Relaxed surfaces of La11B60Al6Ag (P4/mmm)

Miller indices refer to the conventional cell with roughly a = 4.1 Å, c = 50.4 Å. A slab's termination, or an adsorbate's site, needn't be the most stable one. Unless it was free, the lattice is the bulk crystal's, which may come from another functional.

A (001) slab with B48La9 beyond the crystal's formula (AgAl6B108La20), relaxed in PBEsol:
135
Lattice="4.1346 0 0 0 4.1346 0 0 0 99.101" pbc="T T F"
La 2.067 2.067 8.162
B 0 0 8.583
B 1.239 0 9.895
B 2.895 0 9.895
B 0 1.239 9.895
B 0 2.895 9.895
B 0 0 11.152
La 2.067 2.067 11.932
B 0 0 12.801
B 1.241 0 14.043
B 2.894 0 14.043
B 0 1.241 14.043
B 0 2.894 14.043
B 0 0 15.282
La 2.067 2.067 16.129
B 0 0 16.933
B 1.242 0 18.174
B 2.893 0 18.174
B 0 1.242 18.174
B 0 2.893 18.174
B 0 0 19.415
La 2.067 2.067 20.235
B 0 0 21.064
B 1.242 0 22.304
B 2.893 0 22.304
B 0 1.242 22.304
B 0 2.893 22.304
B 0 0 23.545
La 2.067 2.067 24.366
B 0 0 25.195
B 1.242 0 26.435
B 2.893 0 26.435
B 0 1.242 26.435
B 0 2.893 26.435
B 0 0 27.675
La 2.067 2.067 28.505
B 0 0 29.325
B 1.242 0 30.566
B 2.893 0 30.566
B 0 1.242 30.566
B 0 2.893 30.566
B 0 0 31.806
La 2.067 2.067 32.63
B 0 0 33.456
B 1.242 0 34.696
B 2.893 0 34.696
B 0 1.242 34.696
B 0 2.893 34.696
B 0 0 35.937
La 2.067 2.067 36.75
B 0 0 37.588
B 1.241 0 38.828
B 2.893 0 38.828
B 0 1.241 38.828
B 0 2.893 38.828
B 0 0 40.068
La 2.067 2.067 40.923
B 0 0 41.718
B 1.242 0 42.964
B 2.892 0 42.964
B 0 1.242 42.964
B 0 2.892 42.964
B 0 0 44.225
La 2.067 2.067 44.836
Al 0 0 46.341
Al 2.067 0 47.936
Al 0 2.067 47.936
Ag 2.067 2.067 49.551
Al 2.067 0 51.165
Al 0 2.067 51.165
Al 0 0 52.76
La 2.067 2.067 54.265
B 0 0 54.876
B 1.242 0 56.137
B 2.892 0 56.137
B 0 1.242 56.137
B 0 2.892 56.137
B 0 0 57.383
La 2.067 2.067 58.178
B 0 0 59.033
B 1.241 0 60.273
B 2.893 0 60.273
B 0 1.241 60.273
B 0 2.893 60.273
B 0 0 61.513
La 2.067 2.067 62.351
B 0 0 63.164
B 1.242 0 64.405
B 2.893 0 64.405
B 0 1.242 64.405
B 0 2.893 64.405
B 0 0 65.645
La 2.067 2.067 66.471
B 0 0 67.295
B 1.242 0 68.535
B 2.893 0 68.535
B 0 1.242 68.535
B 0 2.893 68.535
B 0 0 69.776
La 2.067 2.067 70.596
B 0 0 71.426
B 1.242 0 72.666
B 2.893 0 72.666
B 0 1.242 72.666
B 0 2.893 72.666
B 0 0 73.906
La 2.067 2.067 74.735
B 0 0 75.556
B 1.242 0 76.797
B 2.893 0 76.797
B 0 1.242 76.797
B 0 2.893 76.797
B 0 0 78.037
La 2.067 2.067 78.866
B 0 0 79.686
B 1.242 0 80.927
B 2.893 0 80.927
B 0 1.242 80.927
B 0 2.893 80.927
B 0 0 82.168
La 2.067 2.067 82.972
B 0 0 83.819
B 1.241 0 85.058
B 2.894 0 85.058
B 0 1.241 85.058
B 0 2.894 85.058
B 0 0 86.3
La 2.067 2.067 87.169
B 0 0 87.949
B 1.239 0 89.206
B 2.895 0 89.206
B 0 1.239 89.206
B 0 2.895 89.206
B 0 0 90.518
La 2.067 2.067 90.939

A (001) slab with AgAl6La2 beyond the crystal's formula (Ag2Al12B60La13), relaxed in PBEsol:
87
Lattice="4.1346 0 0 0 4.1346 0 0 0 75.4293" pbc="T T F"
La 2.067 2.067 8.737
Al 0 0 9.38
Al 2.067 0 11.102
Al 0 2.067 11.102
Ag 2.067 2.067 12.61
Al 2.067 0 14.192
Al 0 2.067 14.192
Al 0 0 15.759
La 2.067 2.067 17.264
B 0 0 17.866
B 1.243 0 19.126
B 2.892 0 19.126
B 0 1.243 19.126
B 0 2.892 19.126
B 0 0 20.37
La 2.067 2.067 21.163
B 0 0 22.02
B 1.241 0 23.26
B 2.893 0 23.26
B 0 1.241 23.26
B 0 2.893 23.26
B 0 0 24.499
La 2.067 2.067 25.34
B 0 0 26.149
B 1.242 0 27.39
B 2.893 0 27.39
B 0 1.242 27.39
B 0 2.893 27.39
B 0 0 28.63
La 2.067 2.067 29.453
B 0 0 30.28
B 1.242 0 31.52
B 2.893 0 31.52
B 0 1.242 31.52
B 0 2.893 31.52
B 0 0 32.76
La 2.067 2.067 33.583
B 0 0 34.41
B 1.242 0 35.65
B 2.893 0 35.65
B 0 1.242 35.65
B 0 2.893 35.65
B 0 0 36.89
La 2.067 2.067 37.715
B 0 0 38.539
B 1.242 0 39.78
B 2.893 0 39.78
B 0 1.242 39.78
B 0 2.893 39.78
B 0 0 41.02
La 2.067 2.067 41.846
B 0 0 42.669
B 1.242 0 43.91
B 2.893 0 43.91
B 0 1.242 43.91
B 0 2.893 43.91
B 0 0 45.149
La 2.067 2.067 45.976
B 0 0 46.799
B 1.242 0 48.039
B 2.893 0 48.039
B 0 1.242 48.039
B 0 2.893 48.039
B 0 0 49.28
La 2.067 2.067 50.089
B 0 0 50.931
B 1.241 0 52.17
B 2.893 0 52.17
B 0 1.241 52.17
B 0 2.893 52.17
B 0 0 53.409
La 2.067 2.067 54.266
B 0 0 55.059
B 1.243 0 56.303
B 2.892 0 56.303
B 0 1.243 56.303
B 0 2.892 56.303
B 0 0 57.564
La 2.067 2.067 58.165
Al 0 0 59.67
Al 2.067 0 61.237
Al 0 2.067 61.237
Ag 2.067 2.067 62.819
Al 2.067 0 64.327
Al 0 2.067 64.327
Al 0 0 66.05
La 2.067 2.067 66.692

A (001) slab with AgAl2 beyond the crystal's formula (Ag2Al8B60La11), relaxed in PBEsol:
81
Lattice="4.1346 0 0 0 4.1346 0 0 0 69.2251" pbc="T T F"
Al 0 4.084 8.891
Ag 2.067 2.016 9.316
Al 0 2.016 11.022
Al 2.067 4.084 11.022
Al 0 4.084 12.649
La 2.067 2.016 14.157
B 0 4.084 14.761
B 0 1.191 16.027
B 0 2.841 16.027
B 1.242 4.084 16.027
B 2.893 4.084 16.027
B 0 4.084 17.271
La 2.067 2.016 18.067
B 0 4.084 18.92
B 0 1.19 20.16
B 0 2.842 20.16
B 1.241 4.084 20.16
B 2.893 4.084 20.16
B 0 4.084 21.399
La 2.067 2.016 22.237
B 0 4.084 23.049
B 0 1.191 24.29
B 0 2.842 24.29
B 1.242 4.084 24.29
B 2.893 4.084 24.29
B 0 4.084 25.53
La 2.067 2.016 26.352
B 0 4.084 27.179
B 0 1.191 28.419
B 0 2.842 28.419
B 1.242 4.084 28.419
B 2.893 4.084 28.419
B 0 4.084 29.659
La 2.067 2.016 30.482
B 0 4.084 31.308
B 0 1.191 32.548
B 0 2.842 32.548
B 1.242 4.084 32.548
B 2.893 4.084 32.548
B 0 4.084 33.788
La 2.067 2.016 34.613
B 0 4.084 35.437
B 0 1.191 36.677
B 0 2.842 36.677
B 1.242 4.084 36.677
B 2.893 4.084 36.677
B 0 4.084 37.917
La 2.067 2.016 38.743
B 0 4.084 39.566
B 0 1.191 40.806
B 0 2.842 40.806
B 1.242 4.084 40.806
B 2.893 4.084 40.806
B 0 4.084 42.046
La 2.067 2.016 42.873
B 0 4.084 43.695
B 0 1.191 44.935
B 0 2.842 44.935
B 1.242 4.084 44.935
B 2.893 4.084 44.935
B 0 4.084 46.176
La 2.067 2.016 46.988
B 0 4.084 47.826
B 0 1.19 49.065
B 0 2.842 49.065
B 1.241 4.084 49.065
B 2.893 4.084 49.065
B 0 4.084 50.305
La 2.067 2.016 51.158
B 0 4.084 51.954
B 0 1.191 53.198
B 0 2.841 53.198
B 1.242 4.084 53.198
B 2.893 4.084 53.198
B 0 4.084 54.464
La 2.067 2.016 55.068
Al 0 4.084 56.576
Al 0 2.016 58.203
Al 2.067 4.084 58.203
Ag 2.067 2.016 59.909
Al 0 4.084 60.334
